Relaxed point defects in LaScSe3 (Pnma)

Each is one defect in a periodic cell, named by the atoms that it adds and removes. Nearby atoms may have rearranged, and its site needn't be the most stable one. Unless it was free, the lattice is the bulk crystal's, which may come from another functional.

Se in place of one Sc atom (La12Sc11Se37, charge -4, atomic moments summing to 0.7 μB), relaxed in r2SCAN:
60
Lattice="-7.5525 0 6.8326 0 -10.0581 6.8326 7.5525 10.0581 6.8326" pbc="T T T"
Sc 0.071 -4.87 3.552
Se -0.374 -2.2 3.645
Se 2.457 0.614 4.581
Se 2.373 4.482 4.617
Se 1.436 -3.331 5.192
Se -1.44 -5.593 5.678
Se -1.457 0.525 5.658
Se -3.639 -2.487 5.989
La 0.72 2.411 6.279
La 0.734 -7.621 6.747
La -0.795 -2.434 6.832
Sc -3.773 0.084 6.796
Sc 3.751 5.037 6.818
Sc -3.788 -4.958 6.912
La 6.764 7.701 7.326
Se 3.422 2.521 7.665
Se -4.011 2.606 7.664
Se -6.16 -0.386 7.875
Se 1.443 -0.633 8.005
Se 1.387 -4.399 8.14
Se 1.422 5.693 8.066
Se -2.432 -4.182 9.043
Se -2.347 -0.481 9.027
Se 5.09 5.562 9.039
Se 4.99 9.565 8.963
Se -0.224 2.568 9.257
Se -0.173 -7.456 9.535
La -4.747 -2.076 9.852
La 2.993 -2.541 9.985
La 2.948 7.621 9.997
Sc -0.14 -4.952 10.222
Sc 0.009 0.051 10.179
Sc -0.045 5.063 10.228
La -2.995 2.536 10.446
La -2.89 -7.797 10.504
La 4.527 2.654 10.46
Se 0.156 7.578 11.122
Se 0.292 -2.433 11.179
Se -5.196 -9.594 11.361
Se -5.197 -6.167 11.43
Se 2.359 0.695 11.39
Se 2.318 4.491 11.495
Se -1.458 -5.631 12.45
Se -1.364 0.714 12.413
Se 6.074 0.693 12.397
Se -1.427 4.434 12.437
Se -3.227 -2.418 12.626
Se 4.064 -2.482 12.79
Sc -3.938 -4.918 13.438
La 0.776 2.571 13.404
Sc -3.733 0.015 13.576
Sc 3.723 0.048 13.612
La -0.745 -2.498 14.021
Se 3.516 2.572 14.539
Se 1.34 -0.514 14.817
Se 1.395 5.702 14.913
Se -2.402 -4.424 15.808
Se -2.398 -0.571 15.854
Se -0.301 2.582 16.18
Sc -0.027 0.064 17.063

La in place of one Se atom (La13Sc12Se35, charge +1, atomic moments summing to 1.2 μB), relaxed in r2SCAN:
60
Lattice="-7.5525 0 6.8326 0 -10.0581 6.8326 7.5525 10.0581 6.8326" pbc="T T T"
Sc -0.022 0.017 3.407
Se 0.258 -2.5 4.233
Se 2.36 0.572 4.644
Se 2.371 4.497 4.638
Se -1.358 -5.644 5.616
Se -1.438 0.605 5.603
Se -3.467 -2.587 5.864
La 0.913 2.536 6.495
Sc -3.919 -0.173 6.634
Sc 3.727 -0.094 6.905
Sc 3.769 5.12 6.905
La -0.759 -2.54 7.048
Se 3.667 2.508 7.567
La -2.247 2.512 7.75
Se 1.38 -4.503 8.033
Se -6.159 -0.488 8.017
Se 1.364 5.565 8.033
Se 1.385 -0.637 8.072
Se -2.368 -4.367 9.014
Se -2.428 -0.398 8.966
Se 5.175 9.483 9.035
Se 5.157 5.678 9.076
Se -0.233 -7.539 9.387
Se -0.092 2.495 9.732
La -4.561 -2.455 9.898
La 2.953 7.577 9.938
La 2.984 -2.609 10.044
Sc -0.043 -5.051 10.234
Sc -0.045 -0.075 10.283
Sc -0.043 5.068 10.28
La -3.052 -7.57 10.437
La 4.549 2.541 10.523
Se 0.215 -2.561 11.127
Se 0.183 7.572 11.053
La -2.957 2.521 11.198
Se -5.232 -9.452 11.349
Se -5.223 -5.67 11.349
Se 2.405 0.55 11.425
Se 2.383 4.472 11.434
Se -1.469 -5.658 12.42
Se 6.168 0.635 12.436
Se -1.346 0.462 12.598
Se -1.331 4.578 12.598
Se -3.467 -2.46 12.683
Se 4.025 -2.497 12.832
La 0.816 2.496 13.309
La -6.695 -7.546 13.414
Sc -3.949 -4.867 13.472
Sc 3.798 0.023 13.64
Sc 3.796 5.023 13.635
La -0.751 7.588 13.92
La -0.775 -2.523 13.975
Se 3.534 2.525 14.462
Se 1.406 -0.602 14.834
Se 1.437 5.687 14.847
Se -2.448 -4.66 15.813
Se -2.423 -0.697 15.906
Se -0.311 2.527 16.102
Sc -0.038 0.045 17.028
Sc -0.013 5.023 17.034

La in place of one Se atom (La13Sc12Se35, charge +3, atomic moments summing to 1 μB), loosely relaxed in r2SCAN:
60
Lattice="-7.5525 0 6.8326 0 -10.0581 6.8326 7.5525 10.0581 6.8326" pbc="T T T"
Sc -0.028 0.005 3.428
Se 0.281 -2.49 4.272
Se 2.372 0.608 4.652
Se 2.386 4.475 4.652
Se -1.36 -5.631 5.626
Se -1.467 0.659 5.646
Se -3.418 -2.628 5.802
La 0.959 2.533 6.506
La 0.785 -7.55 6.551
Sc -3.976 -0.296 6.613
Sc 3.739 -0.099 6.925
Sc 3.779 5.128 6.926
La -0.747 -2.544 7.082
Se 3.703 2.508 7.562
La -2.514 2.516 7.699
Se -6.17 -0.491 8.03
Se 1.374 5.545 8.028
Se 1.38 -4.501 8.053
Se 1.395 -0.624 8.058
Se -2.475 -0.386 8.941
Se -2.375 -4.41 9.027
Se 5.179 5.678 9.083
Se 5.182 9.507 9.05
Se -0.164 -7.542 9.413
Se -0.237 2.496 9.534
La -4.561 -2.46 9.887
La 2.964 7.567 9.896
La 2.986 -2.596 10.071
Sc -0.04 -5.052 10.249
La -3.017 -7.556 10.32
Sc -0.018 -0.06 10.279
Sc -0.026 5.061 10.274
La 4.543 2.535 10.557
Se 0.19 7.562 11.027
Se 0.183 -2.557 11.093
La -2.89 2.518 11.292
Se -5.207 -9.412 11.375
Se -5.195 -5.7 11.386
Se 2.367 0.564 11.42
Se 2.342 4.432 11.433
Se 6.167 0.603 12.441
Se -1.484 -5.697 12.47
Se -3.386 -2.411 12.616
Se -1.304 0.468 12.598
Se -1.303 4.584 12.597
Se 4.017 -2.501 12.853
La 0.835 2.5 13.414
Sc -3.997 -4.726 13.459
Sc 3.793 0.002 13.628
Sc 3.781 5.02 13.628
La -0.745 7.579 13.908
La -0.734 -2.513 13.982
Se 3.606 2.518 14.385
Se 1.42 -0.569 14.851
Se 1.442 5.669 14.861
Se -2.49 -4.667 15.793
Se -2.412 -0.698 15.907
Se -0.297 2.533 16.171
Sc -0.034 0.039 17.035
Sc -0.007 5.038 17.056

La in place of one Se atom (La13Sc12Se35, charge +5), loosely relaxed in r2SCAN:
60
Lattice="-7.5525 0 6.8326 0 -10.0581 6.8326 7.5525 10.0581 6.8326" pbc="T T T"
Sc -0.021 -5.011 3.437
Sc -0.049 -0.005 3.44
Se 0.289 -2.489 4.315
Se 2.342 0.598 4.648
Se 2.363 4.517 4.657
Se -1.425 -5.612 5.639
Se -3.369 -2.697 5.703
Se -1.54 0.704 5.675
La 0.547 -7.591 6.542
La 0.963 2.545 6.461
Sc -3.952 -0.472 6.559
Sc 3.7 -0.09 6.951
Sc 3.77 5.109 6.95
La -0.729 -2.613 7.133
Se 3.692 2.5 7.563
La -2.617 2.532 7.72
Se 1.371 -0.647 8.049
Se -6.158 -0.451 8.006
Se 1.342 5.527 8.025
Se 1.413 -4.562 8.064
Se -2.554 -0.337 8.897
Se -2.418 -4.426 9.044
Se 5.179 5.645 9.102
Se 5.169 9.526 9.067
Se -0.338 2.505 9.412
Se -0.171 -7.548 9.461
La 2.955 7.543 9.811
La -4.6 -2.427 9.862
La 2.967 -2.576 10.132
La -3.049 -7.538 10.302
Sc -0.057 -5.054 10.254
Sc -0.002 -0.04 10.274
Sc -0.02 5.069 10.292
La 4.493 2.542 10.555
Se 0.119 -2.548 11.026
Se 0.206 7.558 11.042
La -2.945 2.516 11.316
Se 2.329 0.551 11.417
Se -5.21 -9.368 11.484
Se 2.277 4.395 11.452
Se -5.197 -5.762 11.561
Se 6.083 0.549 12.424
Se -1.538 -5.701 12.513
Se -3.316 -2.326 12.509
Se -1.31 0.495 12.576
Se -1.331 4.577 12.584
Se 3.954 -2.504 12.933
Sc -3.981 -4.509 13.442
La 0.802 2.508 13.501
Sc 3.747 0.007 13.644
Sc 3.716 5.009 13.648
La -0.774 7.572 13.913
La -0.691 -2.466 13.962
Se 3.614 2.517 14.366
Se 1.403 -0.516 14.895
Se 1.421 5.663 14.91
Se -2.555 -4.683 15.759
Se -2.42 -0.72 15.894
Se -0.287 2.534 16.274
Sc -0.064 0.02 17.057

La in place of one Se atom (La13Sc12Se35, charge -1), loosely relaxed in r2SCAN:
60
Lattice="-7.5525 0 6.8326 0 -10.0581 6.8326 7.5525 10.0581 6.8326" pbc="T T T"
Sc -0.05 0.039 3.46
Se 0.213 -2.495 4.28
Se 2.34 0.578 4.643
Se 2.352 4.479 4.637
Se -1.387 -5.683 5.628
Se -1.46 0.64 5.666
Se -3.474 -2.571 5.847
Sc -3.949 -0.165 6.647
La 0.882 2.54 6.578
Sc 3.723 -0.104 6.865
Sc 3.764 5.129 6.858
La -0.809 -2.518 7.111
La 6.769 7.603 7.097
Se 3.717 2.511 7.52
La -2.326 2.5 7.899
Se 1.332 -4.492 8.038
Se -6.196 -0.488 8.034
Se 1.358 5.575 8.006
Se 1.381 -0.65 8.052
Se -2.41 -4.343 9.042
Se -2.49 -0.418 8.953
Se 5.138 5.679 9.064
Se 5.134 9.479 9.064
Se -0.323 -7.541 9.369
Se 0.033 2.501 9.698
La -4.622 -2.44 9.907
La 2.912 7.544 9.944
La 2.932 -2.613 10.028
Sc -0.097 -0.041 10.224
Sc -0.106 5.037 10.213
Sc 7.498 5.032 10.22
Sc -0.068 -5.074 10.285
La 4.508 2.534 10.495
La -3.089 -7.57 10.564
Se 0.191 -2.555 11.135
Se 0.153 7.568 11.05
La -2.967 2.52 11.151
Se -5.269 -9.49 11.347
Se -5.271 -5.637 11.347
Se 2.399 0.528 11.443
Se 2.384 4.502 11.443
Se 6.149 0.663 12.449
Se -1.485 -5.699 12.483
Se -1.354 0.477 12.579
Se -1.339 4.57 12.57
Se -3.492 -2.489 12.665
Se 4.025 -2.478 12.8
La 0.82 2.503 13.265
La -6.653 -7.545 13.453
Sc -3.982 -4.886 13.486
Sc 3.781 5.031 13.649
Sc 3.773 0.039 13.672
La -0.816 -2.539 13.98
Se 3.486 2.537 14.532
Se 1.386 -0.64 14.835
Se 1.405 5.716 14.85
Se -2.517 -4.652 15.794
Se -2.452 -0.698 15.901
Se -0.333 2.529 16.089
Sc -0.065 0.036 17.035

La in place of one Se atom (La13Sc12Se35, charge +2, atomic moments summing to 1.6 μB), relaxed in r2SCAN:
60
Lattice="-7.5525 0 6.8326 0 -10.0581 6.8326 7.5525 10.0581 6.8326" pbc="T T T"
Sc -0.022 0.008 3.427
Se 0.27 -2.503 4.251
Se 2.372 4.494 4.647
Se 2.361 0.582 4.65
Se -1.359 -5.647 5.621
Se -1.46 0.634 5.611
Se -3.439 -2.619 5.829
La 0.895 2.528 6.502
Sc -3.927 -0.245 6.614
Sc 3.729 -0.087 6.917
Sc 3.764 5.12 6.911
La -0.749 -2.554 7.07
Se 3.674 2.51 7.557
La -2.39 2.516 7.752
Se 1.388 -4.509 8.039
Se -6.155 -0.486 8.016
Se 1.368 5.564 8.036
Se 1.389 -0.638 8.064
Se -2.441 -0.401 8.949
Se -2.376 -4.391 9.021
Se 5.177 9.492 9.038
Se 5.167 5.671 9.079
Se -0.195 -7.544 9.402
Se -0.152 2.501 9.636
La -4.559 -2.445 9.889
La 2.959 7.568 9.915
La 2.985 -2.605 10.054
Sc -0.04 -5.055 10.252
Sc -0.024 -0.065 10.282
Sc -0.032 5.072 10.283
La -3.023 -7.561 10.364
La 4.542 2.541 10.521
Se 0.197 -2.556 11.104
Se 0.194 7.574 11.053
La -2.943 2.523 11.25
Se -5.215 -9.418 11.372
Se -5.208 -5.703 11.381
Se 2.387 0.559 11.422
Se 2.364 4.452 11.435
Se -1.485 -5.678 12.433
Se 6.167 0.629 12.438
Se -3.427 -2.425 12.647
Se -1.325 0.465 12.594
Se -1.317 4.583 12.599
Se 4.025 -2.5 12.841
La -6.74 -7.548 13.406
La 0.821 2.5 13.352
Sc -3.958 -4.787 13.459
Sc 3.796 0.01 13.633
Sc 3.789 5.016 13.637
La -0.747 7.585 13.924
La -0.75 -2.514 13.971
Se 3.562 2.519 14.426
Se 1.415 -0.585 14.847
Se 1.442 5.679 14.863
Se -2.461 -4.65 15.803
Se -2.417 -0.692 15.908
Se -0.299 2.527 16.132
Sc -0.036 0.042 17.032
Sc -0.01 5.026 17.045

La in place of one Se atom (La13Sc12Se35, charge +4, atomic moments summing to 0.5 μB), relaxed in r2SCAN:
60
Lattice="-7.5525 0 6.8326 0 -10.0581 6.8326 7.5525 10.0581 6.8326" pbc="T T T"
Sc -0.056 -0.008 3.44
Se 0.288 -2.499 4.304
Se 2.33 0.613 4.665
Se 2.365 4.495 4.656
Se -1.395 -5.633 5.65
Se -1.508 0.683 5.663
Se -3.449 -2.627 5.826
La 0.947 2.563 6.487
La 0.677 -7.617 6.551
Sc -4.017 -0.301 6.614
Sc 3.696 -0.078 6.949
Sc 3.767 5.119 6.945
La -0.764 -2.57 7.106
Se 3.676 2.51 7.575
La -2.519 2.524 7.696
Se -6.217 -0.496 8.021
Se 1.348 5.543 8.031
Se 1.408 -4.527 8.05
Se 1.368 -0.64 8.065
Se -2.523 -0.331 8.946
Se -2.403 -4.421 9.038
Se 5.165 5.665 9.105
Se 5.163 9.507 9.062
Se -0.177 -7.547 9.439
Se -0.278 2.491 9.494
La -4.595 -2.445 9.824
La 2.947 7.568 9.898
La 2.964 -2.58 10.126
Sc -0.054 -5.053 10.24
La -3.041 -7.563 10.313
Sc -0.028 -0.052 10.289
Sc 7.522 5.035 10.265
Sc -0.021 5.054 10.29
La 4.511 2.531 10.564
Se 0.155 7.548 11.016
Se 0.137 -2.557 11.068
La -2.929 2.5 11.295
Se -5.235 -9.425 11.38
Se 2.338 0.554 11.425
Se 2.304 4.42 11.444
Se -5.19 -5.751 11.503
Se 6.117 0.566 12.429
Se -1.539 -5.675 12.473
Se -3.363 -2.338 12.529
Se -1.323 0.477 12.603
Se -1.336 4.574 12.586
Se 3.976 -2.505 12.901
Sc -3.985 -4.546 13.427
La 0.798 2.501 13.458
Sc 3.763 0.002 13.64
Sc 3.745 5.014 13.64
La -0.773 7.558 13.906
La -0.714 -2.483 13.976
Se 3.591 2.513 14.38
Se 1.4 -0.553 14.863
Se 1.412 5.636 14.893
Se -2.558 -4.687 15.758
Se -2.434 -0.713 15.897
Se -0.305 2.532 16.221
Sc -0.061 0.026 17.038

La in place of one Se atom (La13Sc12Se35, charge -2, atomic moments summing to 0.7 μB), loosely relaxed in r2SCAN:
60
Lattice="-7.5525 0 6.8326 0 -10.0581 6.8326 7.5525 10.0581 6.8326" pbc="T T T"
Sc -0.041 0.052 3.456
Se 0.215 -2.489 4.277
Se 2.327 0.582 4.629
Se 2.326 4.474 4.625
Se -1.37 -5.684 5.638
Se -1.47 0.654 5.649
Se -3.455 -2.576 5.815
Sc -3.938 -0.17 6.63
La 0.879 2.534 6.622
Sc 3.736 -0.086 6.854
Sc 3.756 5.109 6.857
La -0.797 -2.533 7.116
La 6.761 7.596 7.083
Se 3.703 2.504 7.562
La -2.339 2.489 7.907
Se 1.34 -4.501 8.036
Se 1.363 -0.618 8.036
Se -6.19 -0.494 8.02
Se 1.339 5.552 8.01
Se -2.474 -0.459 8.914
Se -2.412 -4.355 9.04
Se 5.146 5.677 9.076
Se 5.13 9.474 9.052
Se -0.338 -7.54 9.336
Se -0.07 2.502 9.815
La -4.612 -2.43 9.917
La 2.908 7.517 9.914
La 2.924 -2.583 9.996
Sc -0.128 -0.052 10.215
Sc -0.134 5.049 10.22
Sc 7.503 5.035 10.215
Sc -0.057 -5.084 10.3
La -3.087 -7.563 10.549
La 4.53 2.541 10.501
Se 0.193 -2.564 11.13
Se 0.166 7.585 11.055
Se -5.265 -9.48 11.333
Se -5.27 -5.642 11.347
La -2.986 2.544 11.343
Se 2.41 0.534 11.416
Se 2.391 4.497 11.434
Se 6.158 0.676 12.448
Se -1.493 -5.708 12.482
Se -1.324 0.417 12.601
Se -1.299 4.638 12.614
Se -3.498 -2.5 12.667
Se 4.019 -2.48 12.775
La 0.814 2.495 13.213
La -6.629 -7.557 13.451
Sc -3.972 -4.898 13.488
Sc 3.778 5.037 13.646
Sc 3.778 0.025 13.653
La -0.815 -2.53 13.971
Se 3.474 2.533 14.507
Se 1.397 -0.641 14.83
Se 1.423 5.742 14.862
Se -2.507 -4.62 15.779
Se -2.44 -0.699 15.914
Se -0.32 2.535 16.069
Sc -0.064 0.039 17.028

Sc in place of one Se atom (La12Sc13Se35, charge +1, atomic moments summing to 1.3 μB), loosely relaxed in r2SCAN:
60
Lattice="-7.5525 0 6.8326 0 -10.0581 6.8326 7.5525 10.0581 6.8326" pbc="T T T"
Sc -0.019 0.037 3.446
Se 0.255 -2.481 4.28
Se 2.371 0.563 4.642
Se 2.368 4.488 4.619
Se -1.386 -5.618 5.648
Se -1.426 0.655 5.685
Se -3.49 -2.551 5.929
La 0.953 2.537 6.504
Sc -3.886 -0.114 6.701
Sc -3.775 -5.022 6.859
Sc 3.81 5.067 6.852
La -0.75 -2.53 7.1
Sc -2.251 2.496 7.631
Se 3.655 2.513 7.677
Se 1.385 -4.54 8.022
Se -6.169 -0.468 8.023
Se 1.414 5.601 8.023
Se 1.452 -0.694 8.069
Se -2.431 -0.297 8.968
Se -2.385 -4.326 9.059
Se 5.172 5.68 9.056
Se 5.171 9.48 9.065
Se -0.27 -7.542 9.382
Se -0.17 2.489 9.372
La -4.561 -2.383 9.928
La 3.011 -2.682 9.997
La 2.96 7.563 9.965
Sc 0.002 5.014 10.245
Sc 7.523 5.062 10.232
Sc -0.051 -5.069 10.258
Sc 0.046 -0.029 10.269
La -3.048 -7.591 10.525
La 4.53 2.568 10.552
La -2.961 2.502 10.813
Se 0.16 7.534 11.031
Se 0.221 -2.547 11.081
Se -5.242 -9.472 11.404
Se -5.234 -5.685 11.38
Se 2.377 0.627 11.461
Se 2.355 4.464 11.469
Se -1.459 -5.717 12.491
Se -1.338 0.52 12.515
Se 6.156 0.626 12.457
Se -1.342 4.494 12.507
Se -3.475 -2.484 12.72
Se 4.018 -2.495 12.806
La -6.729 -7.549 13.408
La 0.782 2.512 13.411
Sc -3.933 -4.908 13.484
Sc -3.761 -0.029 13.708
Sc 3.78 0.025 13.67
La -0.746 -2.538 13.939
La -0.769 7.596 13.905
Se 3.534 2.536 14.521
Se 1.399 -0.594 14.851
Se 1.415 5.713 14.882
Se -2.452 -4.795 15.755
Se -2.396 -0.732 15.882
Se -0.29 2.528 16.205
Sc -0.056 0.013 17.041

Sc in place of one Se atom (La12Sc13Se35, charge +3, atomic moments summing to 1.1 μB), loosely relaxed in r2SCAN:
60
Lattice="-7.5525 0 6.8326 0 -10.0581 6.8326 7.5525 10.0581 6.8326" pbc="T T T"
Sc -0.069 0.014 3.434
Se 0.254 -2.485 4.265
Se 2.329 0.54 4.646
Se 2.338 4.505 4.635
Se -1.419 -5.591 5.648
Se -1.492 0.684 5.699
Se -3.523 -2.536 5.982
La 0.943 2.524 6.44
La 0.698 -7.551 6.572
Sc -3.916 -0.133 6.676
Sc -3.813 -5.031 6.868
Sc 3.726 -0.078 6.914
Sc 3.752 5.104 6.903
La -0.739 -2.601 7.07
Se 3.662 2.499 7.574
Sc -2.096 2.516 7.712
Se 1.385 -4.586 8.027
Se -6.193 -0.441 8.023
Se 1.37 5.608 8.047
Se 1.397 -0.708 8.068
Se -2.519 -0.103 8.982
Se -2.403 -4.354 9.071
Se 5.139 5.675 9.077
Se 5.142 9.491 9.068
Se -0.252 -7.545 9.429
Se -0.123 2.503 9.439
La -4.574 -2.355 9.89
La 2.986 -2.687 10.026
La 2.937 7.572 9.988
Sc -0.071 -5.068 10.25
Sc 7.507 5.051 10.231
Sc 0.026 -0.034 10.276
Sc -0.018 5.051 10.284
La -3.081 -7.576 10.432
La 4.49 2.573 10.528
Se 0.162 -2.55 11.042
La -3.008 2.5 11.016
Se 0.128 7.553 11.043
Se -5.257 -9.439 11.424
Se -5.256 -5.727 11.43
Se 2.348 0.601 11.444
Se 2.328 4.479 11.477
Se 6.102 0.631 12.436
Se -1.507 -5.726 12.508
Se -1.36 0.497 12.531
Se -1.366 4.507 12.54
Se -3.486 -2.486 12.693
Se 3.999 -2.502 12.818
La 0.766 2.5 13.431
Sc -3.931 -4.861 13.462
Sc 3.748 0.007 13.653
La -0.735 -2.499 13.921
La -0.784 7.588 13.918
Se 3.537 2.528 14.469
Se 1.389 -0.576 14.873
Se 1.405 5.709 14.904
Se -2.524 -4.919 15.784
Se -2.424 -0.757 15.88
Se -0.324 2.532 16.206
Sc -0.084 0.025 17.043

Sc in place of one Se atom (La12Sc13Se35, charge +5), loosely relaxed in r2SCAN:
60
Lattice="-7.5525 0 6.8326 0 -10.0581 6.8326 7.5525 10.0581 6.8326" pbc="T T T"
Sc -0.055 -0.009 3.417
Se 0.299 -2.496 4.254
Se 2.348 0.513 4.652
Se 2.347 4.569 4.66
Se -1.411 -5.581 5.631
Se -1.506 0.741 5.74
Se -3.439 -2.573 5.948
La 1.052 2.536 6.334
La 0.586 -7.572 6.568
Sc -3.925 -0.242 6.629
Sc 3.745 -0.103 6.932
Sc 3.78 5.13 6.94
La -0.654 -2.719 7.049
Se 3.71 2.495 7.526
Sc -2.004 2.516 7.749
Se 1.425 -4.635 8.039
Se 1.413 -0.733 8.036
Se -6.184 -0.453 8.005
Se 1.381 5.643 8.034
Se -2.679 0.215 8.978
Se -2.654 4.833 8.967
Se -2.402 -4.403 9.08
Se 5.17 5.665 9.101
Se 5.162 9.512 9.078
Se 0.012 2.514 9.303
Se -0.176 -7.553 9.487
La -4.553 -2.343 9.869
La 2.964 7.563 9.96
La 2.977 -2.656 10.061
Sc -0.056 -5.062 10.24
Sc 0.076 0.011 10.238
Sc 0.034 5.044 10.28
La -3.06 -7.566 10.352
La 4.49 2.573 10.519
Se 0.106 -2.522 10.934
Se 0.148 7.544 11.025
La -2.986 2.527 11.164
Se 2.36 0.568 11.415
Se -5.232 -9.41 11.458
Se -5.221 -5.774 11.503
Se 2.326 4.461 11.471
Se 6.094 0.603 12.406
Se -1.301 0.501 12.505
Se -1.314 4.539 12.544
Se -1.501 -5.756 12.56
Se -3.375 -2.455 12.627
Se 4.011 -2.498 12.833
Sc -3.911 -4.751 13.44
La 0.808 2.5 13.482
Sc 3.78 -0.002 13.64
Sc 3.745 5.016 13.695
La -0.608 -2.381 13.842
La -0.757 7.564 13.915
Se 3.621 2.523 14.396
Se 1.449 -0.508 14.906
Se 1.448 5.691 14.923
Se -2.388 -0.799 15.861
Se -0.307 2.529 16.237
Sc -0.072 0.016 17.045
Sc -0.006 5.036 17.063

Sc in place of one Se atom (La12Sc13Se35, charge -1, atomic moments summing to 1.3 μB), loosely relaxed in r2SCAN:
60
Lattice="-7.5525 0 6.8326 0 -10.0581 6.8326 7.5525 10.0581 6.8326" pbc="T T T"
Sc -0.048 0.049 3.477
Se 0.233 -2.486 4.304
Se 2.371 4.468 4.629
Se 2.361 0.55 4.652
Se -1.404 -5.628 5.661
Se -1.441 0.689 5.722
Se -3.517 -2.521 5.935
La 0.939 2.508 6.507
Sc -3.91 -0.055 6.719
Sc -3.8 -4.993 6.863
Sc 3.797 5.066 6.851
La -0.786 -2.529 7.108
La 6.744 7.659 7.112
Sc -2.312 2.576 7.607
Se 3.639 2.509 7.702
Se 1.348 -4.538 8.021
Se -6.178 -0.471 8.038
Se 1.39 5.606 8.024
Se 1.426 -0.7 8.066
Se -2.44 -0.332 8.977
Se -2.41 -4.312 9.067
Se 5.153 5.696 9.062
Se 5.112 9.497 9.079
Se -0.312 -7.535 9.359
Se -0.208 2.479 9.358
La -4.592 -2.353 9.946
La 2.989 -2.694 9.97
La 2.927 7.56 9.981
Sc -0.053 5 10.219
Sc 7.506 5.064 10.239
Sc -0.062 -5.078 10.285
Sc 0.006 -0.04 10.255
La -3.065 -7.618 10.557
La 4.502 2.559 10.579
La -2.993 2.485 10.777
Se 0.231 -2.552 11.123
Se 0.131 7.533 11.052
Se -5.274 -9.498 11.389
Se -5.261 -5.685 11.361
Se 2.341 0.625 11.459
Se 2.334 4.477 11.468
Se -1.446 -5.706 12.497
Se -1.366 0.538 12.517
Se 6.135 0.638 12.478
Se -1.373 4.472 12.508
Se -3.507 -2.516 12.749
Se 3.999 -2.491 12.786
La -6.703 -7.553 13.428
La 0.778 2.511 13.396
Sc -3.943 -4.978 13.494
Sc -3.77 -0.04 13.695
Sc 3.738 0.023 13.688
La -0.803 -2.557 13.963
Se 3.504 2.555 14.536
Se 1.363 -0.623 14.859
Se 1.381 5.736 14.874
Se -2.462 -4.787 15.775
Se -2.423 -0.734 15.903
Se -0.338 2.532 16.189
Sc -0.08 0.01 17.056

Sc in place of one Se atom (La12Sc13Se35, charge +2, atomic moments summing to 1.7 μB), relaxed in r2SCAN:
60
Lattice="-7.5525 0 6.8326 0 -10.0581 6.8326 7.5525 10.0581 6.8326" pbc="T T T"
Sc -0.041 0.008 3.438
Se 0.267 -2.49 4.283
Se 2.378 4.494 4.634
Se 2.361 0.552 4.653
Se -1.381 -5.621 5.645
Se -1.45 0.681 5.7
Se -3.472 -2.572 5.92
La 0.973 2.53 6.467
La 0.765 -7.553 6.586
Sc -3.884 -0.159 6.689
Sc 3.789 -0.061 6.896
Sc 3.797 5.091 6.886
La -0.739 -2.553 7.103
Sc -2.344 2.524 7.629
Se 3.659 2.506 7.622
Se 1.391 -4.555 8.033
Se -6.171 -0.467 8.034
Se 1.404 5.603 8.028
Se 1.437 -0.671 8.055
Se -2.451 -0.286 8.96
Se -2.384 -4.388 9.067
Se 5.183 5.674 9.067
Se 5.168 9.495 9.062
Se -0.222 2.498 9.332
Se -0.22 -7.544 9.422
La -4.547 -2.388 9.921
La 3.012 -2.653 10.008
La 2.97 7.55 9.965
Sc 0.016 -0.027 10.248
Sc -0.025 5.034 10.239
Sc 7.542 5.046 10.241
Sc -0.042 -5.052 10.257
La -3.046 -7.572 10.409
La 4.523 2.563 10.537
La -2.964 2.498 10.924
Se 0.176 7.549 11.036
Se 0.211 -2.543 11.07
Se -5.22 -9.429 11.421
Se -5.217 -5.721 11.424
Se 2.36 0.612 11.438
Se 2.342 4.456 11.453
Se 6.147 0.627 12.447
Se -1.457 -5.714 12.511
Se -1.324 0.522 12.52
Se -1.335 4.502 12.523
Se -3.447 -2.469 12.698
Se 4.029 -2.5 12.811
La 0.788 2.508 13.419
Sc -3.899 -4.869 13.497
Sc 3.774 0.01 13.639
Sc 3.768 5.026 13.668
La -0.736 -2.516 13.944
La -0.751 7.584 13.908
Se 3.56 2.524 14.464
Se 1.416 -0.588 14.867
Se 1.432 5.699 14.897
Se -2.465 -4.769 15.785
Se -2.389 -0.715 15.896
Se -0.293 2.532 16.201
Sc -0.041 0.027 17.047

Sc in place of one Se atom (La12Sc13Se35, charge +4, atomic moments summing to 0.5 μB), loosely relaxed in r2SCAN:
60
Lattice="-7.5525 0 6.8326 0 -10.0581 6.8326 7.5525 10.0581 6.8326" pbc="T T T"
Sc -0.069 0.019 3.421
Se 0.267 -2.477 4.252
Se 2.327 0.547 4.665
Se 2.329 4.511 4.668
Se -1.415 -5.577 5.647
Se -1.495 0.725 5.733
Se -3.498 -2.523 6.003
La 1.025 2.523 6.45
La 0.677 -7.556 6.557
Sc -3.959 -0.14 6.672
Sc 3.732 -0.113 6.923
Sc 3.765 5.132 6.926
La -0.705 -2.666 7.043
Se 3.715 2.493 7.549
Sc -2.157 2.508 7.666
Se 1.383 -4.611 8.037
Se -6.216 -0.445 8.017
Se 1.37 5.611 8.042
Se 1.393 -0.719 8.053
Se -2.616 0.076 9.001
Se -2.408 -4.374 9.082
Se 5.14 5.685 9.094
Se 5.136 9.505 9.083
Se -0.245 -7.546 9.432
Se -0.144 2.504 9.359
La -4.569 -2.343 9.879
La 2.974 -2.694 10.04
La 2.94 7.567 10.002
Sc -0.074 -5.077 10.246
Sc 7.509 5.056 10.224
Sc 0.04 -0.015 10.261
Sc -0.009 5.039 10.278
La -3.093 -7.571 10.397
La 4.481 2.578 10.548
Se 0.13 -2.546 10.994
Se 0.114 7.543 11.019
La -2.977 2.51 11.111
Se -5.262 -9.445 11.416
Se -5.257 -5.725 11.431
Se 2.337 0.599 11.433
Se 2.316 4.477 11.474
Se 6.095 0.621 12.434
Se -1.331 0.489 12.533
Se -1.498 -5.759 12.552
Se -1.34 4.523 12.554
Se -3.445 -2.505 12.672
Se 3.991 -2.491 12.818
Sc -3.955 -4.851 13.46
La 0.791 2.501 13.475
Sc 3.748 0.01 13.651
Sc 3.735 5.033 13.696
La -0.684 -2.446 13.888
La -0.787 7.581 13.907
Se 3.581 2.535 14.431
Se 1.408 -0.555 14.894
Se 1.413 5.708 14.906
Se -2.604 -5.084 15.8
Se -2.424 -0.786 15.879
Se -0.332 2.535 16.229
Sc -0.095 0.02 17.045
